Relaxed surfaces of CdMgAs4 (P2221)

Miller indices refer to the conventional cell with roughly a = 8.0 Å, b = 9.3 Å, c = 8.0 Å. A slab's termination, or an adsorbate's site, needn't be the most stable one. Unless it was free, the lattice is the bulk crystal's, which may come from another functional.

A (221) slab (64 As, 16 Cd and 16 Mg atoms), relaxed in r2SCAN with the first 48 atoms held:
96
Lattice="12.2746 0 0 -5.2162 17.1215 0 0 0 24.3462" pbc="T T F"
Mg 2.216 2.547 10.042
Cd 10.104 6.823 10.031
Cd 5.727 11.102 10.027
Mg 1.366 15.386 10.037
As -0.406 3.14 10.233
As 7.465 7.407 10.198
As 3.092 11.672 10.202
As -1.25 15.967 10.24
As 5.693 2.232 10.544
As 4.851 15.059 10.549
As 1.366 6.522 10.567
As -3.009 10.787 10.572
As 7.57 0.67 10.707
Cd 9.229 2.813 10.746
As 3.231 4.941 10.713
Mg 4.842 7.089 10.734
As -1.135 9.223 10.747
Mg 0.476 11.372 10.74
As 6.736 13.512 10.739
Cd -3.885 15.656 10.749
As 3.827 0.952 11.482
As -0.512 5.243 11.48
As 7.381 9.503 11.456
As 2.977 13.772 11.455
Cd 5.727 3.616 12.864
Mg 1.366 7.9 12.874
Mg -3 12.183 12.879
Cd 4.888 16.459 12.868
As 3.092 4.187 13.039
As 2.249 17.043 13.035
As -1.25 8.482 13.077
As 6.652 12.776 13.07
As 9.266 3.302 13.409
As 4.851 7.574 13.386
As 0.477 11.868 13.381
As -3.851 16.157 13.404
As 2.354 10.306 13.544
As -1.985 14.577 13.55
As 11.14 1.738 13.584
Mg 0.476 3.886 13.577
As 6.736 6.026 13.576
Cd 8.39 8.17 13.586
Cd 4.013 12.449 13.583
Mg -0.374 16.725 13.571
As 7.381 2.018 14.293
As 2.977 6.287 14.292
As -1.389 10.588 14.319
As 6.546 14.879 14.317
As 8.278 2.186 6.958
As 3.957 6.5 7.038
As -0.39 10.771 7.024
As 7.45 15.006 6.951
As 2.199 1.242 7.705
As 10.101 5.508 7.691
As 5.696 9.825 7.681
Mg 2.02 10.114 7.746
As 1.328 14.123 7.69
Cd 10.564 1.297 7.796
Mg 6.368 5.812 7.763
Cd -2.512 14.196 7.773
As -0.373 3.894 7.883
As 7.535 8.238 7.877
As 3.16 12.532 7.871
As -1.216 16.757 7.884
Cd 1.811 5.391 7.958
Cd -2.484 9.621 7.962
Mg 6.187 1.135 8.094
Mg 5.426 13.892 8.115
As 8.262 4.09 8.521
As -4.84 16.921 8.5
As 3.885 8.42 8.595
As -0.47 12.697 8.572
Mg 1.319 0.369 15.711
Mg 9.195 4.667 15.699
Cd 4.866 8.918 15.739
Cd 0.507 13.176 15.757
Cd 4.138 4.506 15.948
Mg -0.289 8.844 15.856
As 2.234 9.55 15.924
Mg 7.633 13.132 15.885
Cd 8.534 0.221 15.972
As 11.016 1.039 15.996
As 2.05 2.922 16.041
As 6.617 5.31 15.969
As 5.597 11.49 16.042
As -2.117 13.843 15.952
As 1.209 15.779 16.01
As 9.969 7.193 16.078
As 4.779 0.088 16.771
As 0.408 4.387 16.757
As 8.3 8.636 16.768
As 3.926 12.899 16.776
As 10.732 3.117 17.197
As 1.995 11.564 17.246
As -2.377 15.905 17.185
As 6.356 7.338 17.265

A (101) slab (32 As, 8 Cd and 8 Mg atoms), relaxed in r2SCAN with the first 20 atoms held:
48
Lattice="9.308 0 0 0 11.3185 0 0 0 25.6985" pbc="T T F"
As 1.187 3.177 11.093
As 5.792 3.159 11.097
As 2.353 5.329 11.089
As 6.955 5.314 11.104
As 3.516 8.826 11.105
As 8.121 8.83 11.087
As 0 10.969 11.085
As 4.654 10.995 11.111
Mg 4.067 4.244 12.849
Cd 8.731 4.244 12.849
Cd 1.756 9.903 12.849
Mg 6.385 9.903 12.849
As 2.353 3.159 14.609
As 6.955 3.174 14.595
As 1.187 5.311 14.605
As 5.792 5.328 14.601
As 0 8.837 14.614
As 4.654 8.811 14.588
As 3.516 10.98 14.594
As 8.121 10.976 14.611
Cd 8.784 9.726 7.888
Mg 6.772 3.541 8.31
As 0.117 3.259 8.87
As 3.366 5.356 8.855
As 2.475 8.811 8.885
As 5.726 11.06 8.903
As 4.411 3.194 8.954
As 8.27 5.438 8.964
As 6.712 8.846 9.022
As 1.379 10.98 8.987
Cd 7.615 1.365 9.997
Mg 5.098 6.918 10.047
Cd 0.71 7.185 10.081
Mg 2.942 1.44 10.186
Cd 7.533 7.089 15.39
Cd 0.43 1.535 15.6
Mg 2.883 7.029 15.565
Mg 5.364 1.277 15.652
As 3.768 3.203 16.672
As 9.145 5.364 16.721
As 6.042 8.835 16.736
As 2.177 11.114 16.724
As 8.01 3.2 16.814
As 4.702 5.429 16.795
As 1.1 8.899 16.83
As 7.078 11 16.83
Mg 3.708 9.275 17.418
Cd 1.614 3.885 17.801

A (111) slab (48 As, 12 Cd and 12 Mg atoms), relaxed in r2SCAN with the first 33 atoms held:
72
Lattice="11.3185 0 0 5.6568 10.8934 0 0 0 28.8979" pbc="T T F"
As 8.145 2.106 11.422
Cd 9.901 4.168 11.426
As 8.155 6.241 11.435
As 6.006 3.122 12.037
As 11.652 7.243 12.026
Mg 12.729 10.601 12.026
Mg 4.241 6.172 12.645
As 13.821 8.219 12.612
As 2.48 4.132 12.661
Cd 1.413 1.712 13.245
As 5.985 9.184 13.215
As 11.647 5.13 13.263
Mg 9.901 8.153 13.849
As 8.14 10.181 13.813
As 8.149 6.115 13.88
As 5.999 0.275 14.433
Cd 7.072 3.705 14.457
As 5.98 7.085 14.477
Cd 15.56 10.128 15.05
As 8.138 1.288 15.052
As 13.816 8.065 15.056
As 11.665 2.307 15.662
Mg 12.731 5.68 15.657
As 11.661 9.054 15.666
Cd 4.244 1.228 16.262
As 2.498 3.301 16.271
As 8.145 10.059 16.258
As 0.35 0.182 16.872
As 5.995 4.303 16.861
Mg 7.072 7.661 16.862
As 8.164 5.279 17.448
As 8.141 1.192 17.496
Mg 9.903 3.232 17.48
As 5.91 10.23 7.188
As 2.332 0.47 7.639
As 5.839 7.978 7.826
As 8.019 7.255 8.161
Mg 9.527 9.366 8.187
As 5.944 1.25 8.293
Cd 7.651 4.728 8.748
As 8.091 2.17 8.949
Mg 9.879 0.169 9.039
As 13.772 9.071 8.996
As 11.566 3.255 9.535
As 11.657 10.052 9.56
Cd 13.321 6.711 9.894
As 2.401 0.181 10.102
Cd 4.272 2.194 10.113
As 2.397 4.161 10.197
Mg 7.206 8.615 10.738
As 11.587 1.189 10.845
As 5.976 5.243 10.827
As 5.953 2.189 18.089
As 11.585 6.207 18.098
Cd 12.769 9.639 18.152
As 2.536 3.179 18.731
Mg 4.366 5.213 18.826
As 13.768 7.152 18.78
Cd 2.13 0.575 19.033
As 11.626 3.958 19.27
As 6.088 8.185 19.334
Cd 9.778 7.726 19.724
Mg 7.598 2.727 20.041
As 8.2 5.266 19.951
Cd 15.351 9.297 20.462
As 7.909 9.359 20.48
As 11.606 10.412 20.609
As 6.029 6.13 20.665
Mg 11.628 5.829 20.94
As 8.12 0.381 21.027
As 13.804 7.184 21.304
As 11.672 8.301 21.835

A (101) slab (64 As, 16 Cd and 16 Mg atoms), relaxed in r2SCAN:
96
Lattice="11.3185 0 0 0 18.6161 0 0 0 25.6985" pbc="T T F"
Cd 9.127 0.067 8.04
Cd 5.098 8.07 8.04
Mg 10.573 5.649 8.286
Mg 3.45 2.508 8.373
As 10.857 8.273 8.737
As 8.637 7.166 8.821
As 3.248 18.44 8.807
As 5.423 1.004 8.858
As 8.803 2.439 8.939
As 11.082 3.246 8.864
As 2.972 4.93 8.935
As 5.275 5.681 8.944
As 5.304 10.708 8.917
As 8.863 11.651 8.923
As 10.9 12.952 8.946
As 3.256 13.839 8.916
As 5.297 15.135 8.9
As 3.124 9.531 8.963
As 8.812 16.042 8.968
As 11.009 17.176 9.01
Mg 7.069 13.387 9.847
Cd 1.296 11.273 9.972
Mg 1.553 15.484 10.015
Mg 7.032 4.061 10.131
Cd 7.117 17.86 10.248
Cd 1.478 1.462 10.261
Mg 1.279 6.711 10.284
Cd 7.01 8.931 10.265
As 8.796 5.84 10.94
As 5.268 2.306 10.989
As 3.098 3.54 11.039
As 10.979 4.634 10.965
As 11.05 9.242 11
As 8.809 1.213 11.11
As 5.315 6.931 11.102
As 3.22 8.253 11.074
As 8.927 10.518 11.073
As 3.217 12.778 11.134
As 5.257 16.225 11.075
As 3.117 17.444 11.067
As 10.896 18.498 11.096
As 5.416 11.676 11.201
As 10.958 14.012 11.179
As 8.741 15.071 11.249
Cd 4.129 0.601 12.81
Cd 9.998 7.507 12.751
Mg 9.878 12.27 12.839
Mg 4.266 14.511 12.821
Mg 9.929 2.962 12.859
Mg 4.222 5.203 12.878
Cd 4.359 9.909 12.889
Cd 9.809 16.815 12.947
As 11.065 5.763 14.449
As 3.071 2.368 14.497
As 8.848 4.704 14.519
As 10.879 1.21 14.626
As 5.271 3.47 14.565
As 3.231 6.917 14.624
As 5.371 8.136 14.631
As 8.91 9.19 14.603
As 10.998 10.521 14.588
As 3.173 16.239 14.597
As 5.268 17.561 14.624
As 3.22 11.614 14.709
As 5.39 12.848 14.659
As 8.827 13.942 14.733
As 8.756 18.55 14.699
As 11.01 15.148 14.758
Cd 7.009 10.77 15.438
Mg 7.209 16.019 15.415
Cd 1.478 18.239 15.434
Cd 1.37 8.552 15.45
Mg 1.456 13.369 15.568
Cd 7.191 1.965 15.726
Mg 6.934 6.176 15.684
Mg 1.419 4.079 15.851
As 5.364 0.223 16.736
As 10.994 6.734 16.731
As 8.798 7.868 16.688
As 3.183 1.4 16.782
As 10.943 2.343 16.775
As 8.906 3.644 16.753
As 5.232 4.531 16.783
As 3.19 5.827 16.799
As 3.065 10.312 16.841
As 11.004 11.747 16.76
As 8.724 12.554 16.834
As 5.516 14.238 16.764
As 3.212 14.989 16.754
As 5.24 9.132 16.891
As 11.169 16.474 16.877
As 8.949 17.581 16.962
Mg 5.038 11.816 17.325
Mg 9.234 14.957 17.412
Cd 10.679 9.375 17.658
Cd 3.39 17.379 17.658
